Relaxed structures from a DFT study of these cases:
- tetrakis(tert-butoxo)hafnium adsorbed on a full inhibitor layer of 3-hexyne (bound by hexyne → C6H9* + ½ H2; 2.7 per nm²) on bare Cu(111)
- the reaction Hf(OtBu)4 → C16H35HfO4* + H* (by C-H scission; Hf(OtBu)4 = tetrakis(tert-butoxo)hafnium) at a full inhibitor layer of 3-hexyne (bound by hexyne → C6H9* + ½ H2; 2.7 per nm²) on bare Cu(111)
- the reaction Hf(OtBu)4 → Hf(OtBu)3* + OtBu* (Hf(OtBu)4 = tetrakis(tert-butoxo)hafnium) at a full inhibitor layer of 3-hexyne (bound by hexyne → C6H9* + ½ H2; 2.7 per nm²) on bare Cu(111)
- tetrakis(tert-butoxo)hafnium adsorbed on a full inhibitor layer of 3-hexyne (bound by hexyne → C6H9* + ½ H2; 2.7 per nm²), less one molecule per cell, on bare Cu(111)
- the reaction Hf(OtBu)4 → C16H35HfO4* + H* (by C-H scission; Hf(OtBu)4 = tetrakis(tert-butoxo)hafnium) at a full inhibitor layer of 3-hexyne (bound by hexyne → C6H9* + ½ H2; 2.7 per nm²), less one molecule per cell, on bare Cu(111)
- the reaction Hf(OtBu)4 → Hf(OtBu)3* + OtBu* (Hf(OtBu)4 = tetrakis(tert-butoxo)hafnium) at a full inhibitor layer of 3-hexyne (bound by hexyne → C6H9* + ½ H2; 2.7 per nm²), less one molecule per cell, on bare Cu(111)

They can include metastable forms and reference structures, such as a clean host or a free molecule. Learned potentials proposed many of the starting structures, and made any amorphous part.

A slab (C24Cu108H36), relaxed in r2SCAN+rVV10 with the first 54 atoms held:
168
Lattice="13.0813 0 0 -6.5407 11.3288 0 0 0 25" pbc="T T F"
Cu 2.907 0 6
Cu 7.267 0 6
Cu 11.628 0 6
Cu 0.727 1.259 6
Cu 5.087 1.259 6
Cu 9.448 1.259 6
Cu -1.454 2.518 6
Cu 2.907 2.518 6
Cu 7.267 2.518 6
Cu 0.727 3.776 6
Cu 5.087 3.776 6
Cu 9.448 3.776 6
Cu -1.454 5.035 6
Cu 2.907 5.035 6
Cu 7.267 5.035 6
Cu -3.634 6.294 6
Cu 0.727 6.294 6
Cu 5.087 6.294 6
Cu -1.454 7.553 6
Cu 2.907 7.553 6
Cu 7.267 7.553 6
Cu -3.634 8.811 6
Cu 0.727 8.811 6
Cu 5.087 8.811 6
Cu -5.814 10.07 6
Cu -1.453 10.07 6
Cu 2.907 10.07 6
Cu 1.454 0 8.056
Cu 5.814 0 8.056
Cu 10.174 0 8.056
Cu -0.727 1.259 8.056
Cu 3.634 1.259 8.056
Cu 7.994 1.259 8.056
Cu 1.454 2.518 8.056
Cu 5.814 2.518 8.056
Cu 10.174 2.518 8.056
Cu -0.727 3.776 8.056
Cu 3.634 3.776 8.056
Cu 7.994 3.776 8.056
Cu -2.907 5.035 8.056
Cu 1.454 5.035 8.056
Cu 5.814 5.035 8.056
Cu -0.727 6.294 8.056
Cu 3.634 6.294 8.056
Cu 7.994 6.294 8.056
Cu -2.907 7.553 8.056
Cu 1.454 7.553 8.056
Cu 5.814 7.553 8.056
Cu -5.087 8.811 8.056
Cu -0.727 8.811 8.056
Cu 3.634 8.811 8.056
Cu -2.907 10.07 8.056
Cu 1.454 10.07 8.056
Cu 5.814 10.07 8.056
Cu 8.709 0.014 10.121
Cu 2.144 1.235 10.108
Cu 10.903 1.237 10.114
Cu 6.538 1.262 10.086
Cu 0 2.518 10.103
Cu 4.366 2.477 10.094
Cu 8.738 2.493 10.107
Cu -2.163 3.764 10.12
Cu 2.167 3.752 10.074
Cu 6.534 3.803 10.091
Cu -0.005 5.032 10.133
Cu 4.316 5.022 10.122
Cu 8.699 5.036 10.089
Cu -2.168 6.271 10.095
Cu 2.156 6.276 10.082
Cu 6.515 6.298 10.096
Cu 4.363 7.533 10.11
Cu 8.713 7.543 10.082
Cu -2.168 8.835 10.098
Cu 2.153 8.812 10.084
Cu 6.532 8.773 10.132
Cu 4.391 10.044 10.132
Cu -4.363 10.057 10.072
Cu -0.006 10.077 10.137
Cu -2.186 11.318 10.088
Cu 6.524 11.304 10.087
Cu 0.017 7.558 10.158
Cu 2.934 10.05 12.046
Cu 2.918 2.45 12.089
Cu -1.44 2.566 12.146
Cu 7.271 2.583 12.073
Cu 5.051 3.698 12.094
Cu 9.429 3.826 12.078
Cu -3.609 6.295 12.098
Cu 2.865 7.544 12.051
Cu -1.488 7.594 12.086
Cu -3.636 8.806 12.112
Cu -5.772 10.026 12.086
Cu -3.692 11.315 12.117
Cu 7.341 0.123 12.18
Cu 0.678 1.213 12.176
Cu 5.089 1.204 12.173
Cu 9.498 1.28 12.232
Cu 0.764 3.691 12.153
Cu -1.459 5.049 12.24
Cu 2.802 4.999 12.166
Cu 7.232 5.067 12.178
Cu 4.963 6.148 12.193
Cu 7.373 7.535 12.198
Cu -1.567 10.075 12.226
Cu 5.125 11.196 12.222
Cu 0.708 6.413 12.25
Cu 5.076 8.733 12.252
Cu 0.729 8.892 12.266
C -0.74 1.29 13.705
C 1.381 5.004 13.7
C 6.555 6.337 13.662
C 5.591 7.303 13.693
C -0.732 11.293 13.716
C 11.002 1.203 13.754
C 0.036 5.051 13.751
C 0.22 10.338 13.77
C 9.743 1.179 14.341
C -1.205 4.832 14.337
C 5.058 8.372 14.391
C 0.879 9.302 14.401
H 1.966 9.355 14.447
H 3.98 8.393 14.537
H 9.359 0.2 14.624
H 9.483 3.298 14.626
H -1.396 3.797 14.615
H -2.019 6.821 14.58
H 7.782 4.938 14.742
H 5.52 1.808 14.759
H 0.849 2.149 14.834
H 2.933 4.089 14.831
C 5.359 0.74 14.949
H 0.72 0.427 14.996
H 4.27 0.629 15.017
C 0.12 1.342 14.966
H 8.046 2.342 14.986
C 2.239 4.928 14.957
C 7.006 5.677 14.957
H 2.877 5.819 14.974
H 6.919 9.279 14.954
C 9.136 2.356 15.058
H 5.384 4.261 15.082
C -2.022 5.851 15.082
H -3.061 5.526 15.156
H 0.474 7.336 15.177
H -0.867 8.476 15.323
C 5.888 9.217 15.311
C 0.217 8.377 15.377
H 5.485 10.228 15.372
H 7.473 6.456 15.575
C 5.867 5.01 15.717
H 5.109 5.738 16.011
H 9.407 2.343 16.123
H -1.635 5.989 16.101
H 7.107 0.383 16.19
C 6.018 0.336 16.261
C -0.636 1.525 16.277
H -1.165 2.481 16.301
H 0.844 3.904 16.272
C 1.484 4.788 16.273
H 5.899 8.796 16.325
H 11.705 0.739 16.432
H 0.536 8.61 16.401
H 0.85 5.653 16.469
H -0.795 10.647 16.545
H 6.238 4.514 16.618
H 5.702 1.006 17.064
H 0.059 1.506 17.119
H 2.19 4.693 17.1

A slab (C34Cu108H63HfO4), relaxed in r2SCAN+rVV10 with the first 54 atoms held:
210
Lattice="13.0813 0 0 -6.5407 11.3288 0 0 0 30" pbc="T T F"
Cu 2.907 0 6
Cu 7.267 0 6
Cu 11.628 0 6
Cu 0.727 1.259 6
Cu 5.087 1.259 6
Cu 9.448 1.259 6
Cu -1.454 2.518 6
Cu 2.907 2.518 6
Cu 7.267 2.518 6
Cu 0.727 3.776 6
Cu 5.087 3.776 6
Cu 9.448 3.776 6
Cu -1.454 5.035 6
Cu 2.907 5.035 6
Cu 7.267 5.035 6
Cu -3.634 6.294 6
Cu 0.727 6.294 6
Cu 5.087 6.294 6
Cu -1.454 7.553 6
Cu 2.907 7.553 6
Cu 7.267 7.553 6
Cu -3.634 8.811 6
Cu 0.727 8.811 6
Cu 5.087 8.811 6
Cu -5.814 10.07 6
Cu -1.453 10.07 6
Cu 2.907 10.07 6
Cu 1.454 0 8.056
Cu 5.814 0 8.056
Cu 10.174 0 8.056
Cu -0.727 1.259 8.056
Cu 3.634 1.259 8.056
Cu 7.994 1.259 8.056
Cu 1.454 2.518 8.056
Cu 5.814 2.518 8.056
Cu 10.174 2.518 8.056
Cu -0.727 3.776 8.056
Cu 3.634 3.776 8.056
Cu 7.994 3.776 8.056
Cu -2.907 5.035 8.056
Cu 1.454 5.035 8.056
Cu 5.814 5.035 8.056
Cu -0.727 6.294 8.056
Cu 3.634 6.294 8.056
Cu 7.994 6.294 8.056
Cu -2.907 7.553 8.056
Cu 1.454 7.553 8.056
Cu 5.814 7.553 8.056
Cu -5.087 8.811 8.056
Cu -0.727 8.811 8.056
Cu 3.634 8.811 8.056
Cu -2.907 10.07 8.056
Cu 1.454 10.07 8.056
Cu 5.814 10.07 8.056
Cu 2.182 1.223 10.11
Cu 6.524 1.247 10.129
Cu 10.888 1.233 10.074
Cu 0.005 2.51 10.116
Cu 4.357 2.499 10.095
Cu 8.719 2.503 10.08
Cu -2.17 3.773 10.107
Cu 2.157 3.755 10.089
Cu 6.528 3.792 10.092
Cu -0.002 5.018 10.141
Cu 4.314 5.044 10.131
Cu 8.698 5.023 10.102
Cu -2.175 6.261 10.092
Cu 2.168 6.284 10.083
Cu 6.514 6.294 10.098
Cu 0.006 7.527 10.1
Cu 4.369 7.542 10.135
Cu 8.714 7.54 10.083
Cu -2.172 8.813 10.08
Cu 2.178 8.814 10.076
Cu 6.533 8.782 10.127
Cu 4.37 10.032 10.125
Cu -4.35 10.067 10.099
Cu -0.02 10.086 10.123
Cu -2.17 11.323 10.108
Cu 2.141 11.321 10.121
Cu 6.525 11.305 10.078
Cu 0.731 1.179 12.12
Cu 9.444 1.258 12.116
Cu 11.604 2.443 12.095
Cu 2.887 2.491 12.094
Cu 7.273 2.579 12.084
Cu 5.048 3.784 12.095
Cu 9.428 3.763 12.104
Cu -3.598 6.264 12.105
Cu -1.457 7.546 12.075
Cu 2.881 7.579 12.088
Cu -3.621 8.775 12.104
Cu 0.739 8.819 12.086
Cu -5.774 10.073 12.092
Cu 2.9 10.077 12.121
Cu 5.087 11.303 12.126
Cu 5.075 1.363 12.213
Cu 0.7 3.622 12.241
Cu -1.471 5.007 12.226
Cu 2.791 5.005 12.186
Cu 7.227 5.076 12.174
Cu 4.959 6.22 12.237
Cu 0.738 6.385 12.19
Cu 7.382 7.547 12.172
Cu -1.487 9.976 12.204
Cu -3.575 11.305 12.209
Cu 7.276 0.013 12.262
Cu 5.099 8.813 12.268
C 5.75 0.176 13.741
C 0.004 4.921 13.724
C 1.352 5.039 13.677
C 6.579 6.355 13.652
C 5.678 7.377 13.732
C -2.13 11.303 13.7
C 6.966 0.088 14.393
C -1.22 5.056 14.35
C 5.275 8.51 14.413
H 7.503 1.015 14.58
H 10.3 2.015 14.641
H -1.769 4.155 14.605
H 4.215 8.649 14.61
H 7.856 4.944 14.675
H -1.154 7.188 14.693
H 2.889 2.055 14.779
H 3.181 4.773 14.788
H 7.257 9.218 14.85
H 0.347 9.309 14.831
C 7.072 5.67 14.919
H 2.491 7.207 14.857
H -3.899 10.896 14.866
C 3.623 0.031 15.005
C 2.147 5.077 14.976
H -0.337 2.561 15.136
H 5.516 4.184 15.091
C -1.632 6.291 15.098
H -2.713 6.429 15.059
H 10.622 0.374 15.207
C 6.235 9.339 15.219
H 1.902 10.067 15.195
C 0.82 10.218 15.212
H 5.983 10.4 15.16
C 10.313 1.374 15.528
C 3.449 1.46 15.51
H 7.549 6.438 15.54
C 2.125 6.476 15.585
H 4.419 1.941 15.662
H 1.717 4.351 15.676
C 5.963 4.978 15.698
H -2.377 10.763 15.75
H 0.017 1.026 15.925
H 9.296 1.316 15.924
H 1.11 6.767 15.864
H 5.174 5.683 15.971
C -0.398 2.024 16.085
H -1.358 6.193 16.156
H -4.161 8.008 16.198
H 6.215 9.042 16.276
H 0.515 10.353 16.259
H 2.899 1.475 16.454
H 2.757 6.523 16.475
C 11.245 1.94 16.588
H 6.36 4.532 16.613
H 0.224 2.541 16.82
O 10.795 3.262 16.895
H -2.619 8.341 16.992
C -3.7 8.295 17.144
H 6.788 2.306 17.323
H -4.056 9.294 17.41
H 11.513 0.061 17.641
H 7.023 6.917 17.566
O 9.501 6.008 17.839
H 7.794 0.978 17.923
C 11.181 1.081 17.851
H 0.169 4.849 17.939
H 10.155 1.035 18.226
C 6.981 1.659 18.182
C -4.036 7.292 18.244
H 6.083 1.066 18.375
Hf 10.013 4.221 18.391
C 7.539 7.221 18.478
H 11.82 1.496 18.635
H -0.365 6.385 18.648
C 0.212 5.476 18.835
H 7.146 8.191 18.793
H 6.001 4.107 18.931
H 1.253 5.76 19.003
O 8.505 3.261 19.089
H 7.316 6.488 19.257
C 7.359 2.494 19.405
H 0.469 2.833 19.384
H -2.245 7.718 19.375
C -3.323 7.681 19.538
C 6.228 3.449 19.773
O -1.704 4.358 19.753
H -3.654 8.662 19.886
H 5.322 2.899 20.036
C -0.36 4.721 20.035
H 8.535 0.931 20.322
C 0.439 3.446 20.287
H -3.528 6.949 20.323
C 7.706 1.59 20.585
H 1.466 3.683 20.574
H 6.521 4.065 20.625
H 6.851 0.976 20.871
H -0.024 2.866 21.087
H -0.959 6.5 21.103
C -0.361 5.605 21.278
H 8.006 2.193 21.443
H 0.653 5.91 21.542
H -0.793 5.062 22.121

A slab (C34Cu108H63HfO4), relaxed in r2SCAN+rVV10 with the first 54 atoms held:
210
Lattice="13.0813 0 0 -6.5407 11.3288 0 0 0 30" pbc="T T F"
Cu 2.907 0 6
Cu 7.267 0 6
Cu 11.628 0 6
Cu 0.727 1.259 6
Cu 5.087 1.259 6
Cu 9.448 1.259 6
Cu -1.454 2.518 6
Cu 2.907 2.518 6
Cu 7.267 2.518 6
Cu 0.727 3.776 6
Cu 5.087 3.776 6
Cu 9.448 3.776 6
Cu -1.454 5.035 6
Cu 2.907 5.035 6
Cu 7.267 5.035 6
Cu -3.634 6.294 6
Cu 0.727 6.294 6
Cu 5.087 6.294 6
Cu -1.454 7.553 6
Cu 2.907 7.553 6
Cu 7.267 7.553 6
Cu -3.634 8.811 6
Cu 0.727 8.811 6
Cu 5.087 8.811 6
Cu -5.814 10.07 6
Cu -1.453 10.07 6
Cu 2.907 10.07 6
Cu 1.454 0 8.056
Cu 5.814 0 8.056
Cu 10.174 0 8.056
Cu -0.727 1.259 8.056
Cu 3.634 1.259 8.056
Cu 7.994 1.259 8.056
Cu 1.454 2.518 8.056
Cu 5.814 2.518 8.056
Cu 10.174 2.518 8.056
Cu -0.727 3.776 8.056
Cu 3.634 3.776 8.056
Cu 7.994 3.776 8.056
Cu -2.907 5.035 8.056
Cu 1.454 5.035 8.056
Cu 5.814 5.035 8.056
Cu -0.727 6.294 8.056
Cu 3.634 6.294 8.056
Cu 7.994 6.294 8.056
Cu -2.907 7.553 8.056
Cu 1.454 7.553 8.056
Cu 5.814 7.553 8.056
Cu -5.087 8.811 8.056
Cu -0.727 8.811 8.056
Cu 3.634 8.811 8.056
Cu -2.907 10.07 8.056
Cu 1.454 10.07 8.056
Cu 5.814 10.07 8.056
Cu 2.18 1.227 10.106
Cu 6.525 1.249 10.131
Cu 10.888 1.235 10.077
Cu 0.003 2.51 10.114
Cu 4.359 2.497 10.096
Cu 8.721 2.504 10.081
Cu -2.169 3.775 10.11
Cu 2.156 3.759 10.084
Cu 6.531 3.794 10.093
Cu -0.001 5.02 10.143
Cu 4.316 5.042 10.13
Cu 8.702 5.024 10.103
Cu -2.172 6.262 10.095
Cu 2.168 6.286 10.08
Cu 6.517 6.294 10.098
Cu 0.006 7.529 10.101
Cu 4.37 7.541 10.133
Cu 8.714 7.539 10.083
Cu -2.171 8.814 10.081
Cu 2.179 8.817 10.075
Cu 6.531 8.781 10.13
Cu 4.37 10.033 10.125
Cu -4.352 10.065 10.094
Cu -0.019 10.088 10.123
Cu -2.169 11.324 10.104
Cu 2.142 11.324 10.123
Cu 6.523 11.305 10.078
Cu 0.728 1.178 12.116
Cu 9.446 1.261 12.125
Cu 11.604 2.444 12.102
Cu 2.885 2.499 12.085
Cu 7.276 2.578 12.085
Cu 5.053 3.775 12.093
Cu 9.432 3.764 12.109
Cu -3.591 6.266 12.108
Cu -1.458 7.551 12.08
Cu 2.879 7.58 12.082
Cu -3.622 8.778 12.102
Cu 0.737 8.823 12.086
Cu -5.778 10.071 12.092
Cu 2.9 10.079 12.12
Cu 5.085 11.302 12.132
Cu 5.07 1.35 12.22
Cu 0.698 3.619 12.236
Cu -1.464 5.012 12.237
Cu 2.792 5.01 12.178
Cu 7.231 5.077 12.174
Cu 4.968 6.213 12.232
Cu 0.74 6.39 12.196
Cu 7.381 7.547 12.173
Cu -1.487 9.986 12.198
Cu -3.581 11.305 12.183
Cu 7.273 0.017 12.264
Cu 5.089 8.807 12.27
C 0.026 4.88 13.712
C 1.376 5.053 13.68
C 6.595 6.367 13.664
C 5.67 7.361 13.745
C -2.142 11.297 13.712
C 5.728 0.156 13.793
C 6.971 0.109 14.389
C -1.176 5.069 14.372
C 5.191 8.477 14.403
H 7.473 1.057 14.57
H 3.432 3.357 14.606
H -1.779 4.2 14.615
H 4.121 8.537 14.591
H 2.602 0.557 14.725
H 7.993 5.072 14.672
H 10.081 2.13 14.837
H -0.948 7.179 14.757
H 7.107 9.354 14.847
C 7.123 5.69 14.921
H 2.964 5.775 14.928
H 0.411 9.335 14.854
C -3.037 11.304 14.945
H 5.737 4.036 14.976
C 2.142 5.055 14.997
C -1.494 6.314 15.146
H -2.561 6.536 15.115
H 1.982 10.113 15.085
H -3.383 10.273 15.079
H -0.514 2.538 15.208
C 6.079 9.377 15.219
C 0.903 10.252 15.186
H 5.731 10.411 15.169
H 10.381 0.477 15.373
H 1.908 2.934 15.39
C 2.702 3.682 15.356
C 6.087 4.836 15.637
H 7.486 6.479 15.59
C 10.114 1.48 15.716
H 1.466 5.395 15.793
H 5.22 5.432 15.935
H -0.168 1.017 16.032
H 4.572 1.494 16.059
C 4.17 0.49 16.212
H 9.115 1.445 16.161
C -0.55 2.031 16.174
H -1.226 6.173 16.202
H -4.245 8.065 16.167
H 3.2 3.71 16.329
H 6.087 9.069 16.273
H 0.682 10.4 16.252
H 6.524 4.383 16.53
H -1.549 11.171 16.519
C 11.115 2.006 16.736
H 0.108 2.558 16.868
H -2.678 8.432 16.898
H 3.449 0.537 17.033
O 10.741 3.344 17.065
C -3.754 8.392 17.085
H -4.102 9.401 17.321
H 6.637 1.697 17.394
H 6.973 7.055 17.644
H 11.308 0.107 17.775
O 9.441 6.132 17.852
C 11.079 1.151 18.003
C -4.059 7.434 18.231
H 7.803 0.782 18.365
C 6.883 1.37 18.406
H 5.442 3.694 18.42
Hf 9.732 4.3 18.42
H 10.086 1.189 18.461
C 7.524 7.395 18.523
H 11.811 1.515 18.727
O 8.058 3.413 18.741
H 6.077 0.727 18.767
H 7.153 8.383 18.807
C 7.067 2.581 19.315
H 7.318 6.699 19.34
H -2.213 7.829 19.276
C 5.769 3.379 19.412
C -3.286 7.85 19.48
H 0.053 3.289 19.603
H 0.153 5.053 19.705
H -3.561 8.859 19.793
H 4.978 2.776 19.862
H 5.921 4.269 20.024
O -2.351 4.296 20.055
C 0.018 4.139 20.287
H -3.493 7.161 20.303
H 8.481 1.605 20.625
C 7.539 2.154 20.701
H 0.847 4.052 20.992
C -1.321 4.176 21.018
H 11.55 2.028 21.127
H 6.801 1.512 21.186
H 7.705 3.032 21.329
H -1.251 6.305 21.373
C -1.55 2.886 21.801
C -1.394 5.386 21.943
H 10.558 2.916 22.293
H -2.371 5.428 22.428
H -0.778 2.749 22.56
H -0.624 5.332 22.715

A slab (C34Cu108H63HfO4), relaxed in r2SCAN+rVV10 with the first 54 atoms held:
210
Lattice="13.0813 0 0 -6.5407 11.3288 0 0 0 30" pbc="T T F"
Cu 2.907 0 6
Cu 7.267 0 6
Cu 11.628 0 6
Cu 0.727 1.259 6
Cu 5.087 1.259 6
Cu 9.448 1.259 6
Cu -1.454 2.518 6
Cu 2.907 2.518 6
Cu 7.267 2.518 6
Cu 0.727 3.776 6
Cu 5.087 3.776 6
Cu 9.448 3.776 6
Cu -1.454 5.035 6
Cu 2.907 5.035 6
Cu 7.267 5.035 6
Cu -3.634 6.294 6
Cu 0.727 6.294 6
Cu 5.087 6.294 6
Cu -1.454 7.553 6
Cu 2.907 7.553 6
Cu 7.267 7.553 6
Cu -3.634 8.811 6
Cu 0.727 8.811 6
Cu 5.087 8.811 6
Cu -5.814 10.07 6
Cu -1.453 10.07 6
Cu 2.907 10.07 6
Cu 1.454 0 8.056
Cu 5.814 0 8.056
Cu 10.174 0 8.056
Cu -0.727 1.259 8.056
Cu 3.634 1.259 8.056
Cu 7.994 1.259 8.056
Cu 1.454 2.518 8.056
Cu 5.814 2.518 8.056
Cu 10.174 2.518 8.056
Cu -0.727 3.776 8.056
Cu 3.634 3.776 8.056
Cu 7.994 3.776 8.056
Cu -2.907 5.035 8.056
Cu 1.454 5.035 8.056
Cu 5.814 5.035 8.056
Cu -0.727 6.294 8.056
Cu 3.634 6.294 8.056
Cu 7.994 6.294 8.056
Cu -2.907 7.553 8.056
Cu 1.454 7.553 8.056
Cu 5.814 7.553 8.056
Cu -5.087 8.811 8.056
Cu -0.727 8.811 8.056
Cu 3.634 8.811 8.056
Cu -2.907 10.07 8.056
Cu 1.454 10.07 8.056
Cu 5.814 10.07 8.056
Cu 2.176 1.233 10.091
Cu 6.515 1.239 10.118
Cu 10.881 1.251 10.114
Cu -0.031 2.516 10.123
Cu 4.353 2.497 10.082
Cu 8.723 2.498 10.117
Cu 2.15 3.756 10.072
Cu 6.531 3.789 10.092
Cu -0.025 5.031 10.1
Cu 4.351 5.045 10.087
Cu 8.7 4.999 10.135
Cu -2.182 6.256 10.103
Cu 2.165 6.29 10.08
Cu 6.519 6.297 10.092
Cu -0.008 7.527 10.09
Cu 8.704 7.53 10.08
Cu 4.384 7.554 10.116
Cu -2.167 8.763 10.111
Cu 2.178 8.82 10.063
Cu 6.539 8.786 10.132
Cu 4.374 10.038 10.116
Cu -4.349 10.069 10.092
Cu -0.019 10.077 10.111
Cu -2.177 11.308 10.091
Cu 6.529 11.316 10.077
Cu 8.69 0.014 10.159
Cu 10.89 3.772 10.162
Cu 0.734 1.243 12.099
Cu 2.855 2.534 12.092
Cu 7.21 2.558 12.075
Cu 5.04 3.777 12.095
Cu 2.883 5.005 12.071
Cu -3.619 6.281 12.105
Cu 2.907 7.581 12.061
Cu -3.643 8.774 12.077
Cu 0.746 8.782 12.05
Cu -5.776 10.095 12.097
Cu 2.912 10.059 12.107
Cu 5.112 11.293 12.108
Cu 9.393 1.188 12.225
Cu 5.023 1.348 12.181
Cu -1.422 2.47 12.183
Cu 0.69 3.798 12.162
Cu 9.349 3.817 12.211
Cu 7.199 5.086 12.182
Cu 4.968 6.24 12.207
Cu 0.827 6.329 12.167
Cu -1.414 7.426 12.221
Cu 7.361 7.55 12.19
Cu -1.489 9.913 12.159
Cu -3.609 11.319 12.17
Cu -1.507 4.989 12.282
Cu 5.11 8.831 12.284
Cu 0.68 11.325 12.264
C 4.298 0.027 13.641
O 10.149 2.531 13.559
C 0.193 5.097 13.662
C 6.507 6.343 13.661
C 5.637 7.391 13.734
C -0.903 11.144 13.653
C -0.649 6.18 13.801
H 0.853 9.107 14.264
H -1.974 8.687 14.441
C 0.291 11.186 14.358
H 2.87 5.321 14.506
C 5.255 8.505 14.453
H 1.237 3.448 14.607
H 4.195 8.686 14.619
H 7.53 4.743 14.678
H 7.053 0.802 14.84
H 3.372 2.333 14.806
C 0.906 4.466 14.844
H 11.351 0.657 14.88
H -0.662 2.066 14.881
C 6.877 5.586 14.927
H -3.01 7.328 14.902
C 0.928 9.962 14.948
H -4.032 11.296 14.855
C 3.574 0.182 14.975
C 10.3 2.518 14.99
H -1.748 4.407 15.005
H 7.263 9.026 15.01
H 5.084 4.402 15.053
C -0.886 6.886 15.09
C -2.078 7.847 15.144
H 9.592 4.543 15.219
H 1.99 10.116 15.156
H 8.965 0.877 15.333
C 11.507 1.649 15.316
H 8.171 2.471 15.297
C 2.118 5.27 15.304
H 0.028 7.482 15.262
C 6.237 9.242 15.321
H 6.095 10.323 15.277
C 3.763 1.596 15.516
C 10.47 3.946 15.477
H 7.474 6.268 15.548
C 9.058 1.921 15.625
H 1.859 6.301 15.563
H 4.822 1.818 15.669
H 0.197 4.373 15.675
C 5.662 5.078 15.69
H -2.558 10.783 15.687
H 0.428 9.669 15.882
H 5.008 5.903 15.981
H -2.213 8.314 16.134
H 2.583 4.801 16.175
H 11.642 1.537 16.395
H 6.122 8.935 16.37
H 3.24 1.72 16.467
H 10.583 3.963 16.565
H 5.958 4.534 16.59
H 9.119 1.978 16.716
H 0.669 2.486 17.161
H 8.141 7.555 17.194
Hf -0.956 6.399 17.304
H 2.238 8.944 17.26
H 8.099 5.015 17.521
H 0.355 10.594 17.795
H 2.072 3.268 17.903
O -2.757 6.308 17.931
O -0.035 4.872 18.014
O -0.098 7.975 17.989
C 1.115 2.787 18.11
H 11.455 2.751 18.256
H 2.501 7.551 18.321
C 8.394 7.662 18.25
C 2.186 8.597 18.293
H -4.082 8.564 18.364
C 8.345 5.168 18.573
H 1.299 1.891 18.708
C 9.169 6.442 18.734
H 7.472 7.787 18.82
C 0.763 8.73 18.829
C 0.299 10.184 18.804
C 0.197 3.752 18.852
H 8.912 4.304 18.924
H 2.881 9.188 18.893
H 7.415 5.23 19.143
H -0.735 10.249 19.148
C -1.143 3.093 19.172
H 0.922 10.796 19.459
H -1.805 3.81 19.662
H -1.008 2.234 19.833
H 1.793 4.76 19.896
C 0.863 4.241 20.133
C -3.476 6.626 20.185
C 0.675 8.173 20.246
H 0.979 7.126 20.255
H -2.849 7.516 20.274
H -2.899 5.762 20.52
H -0.349 8.242 20.617
H 0.203 4.931 20.663
H 1.091 3.404 20.796
H 8.743 6.742 20.844
H 1.327 8.73 20.923
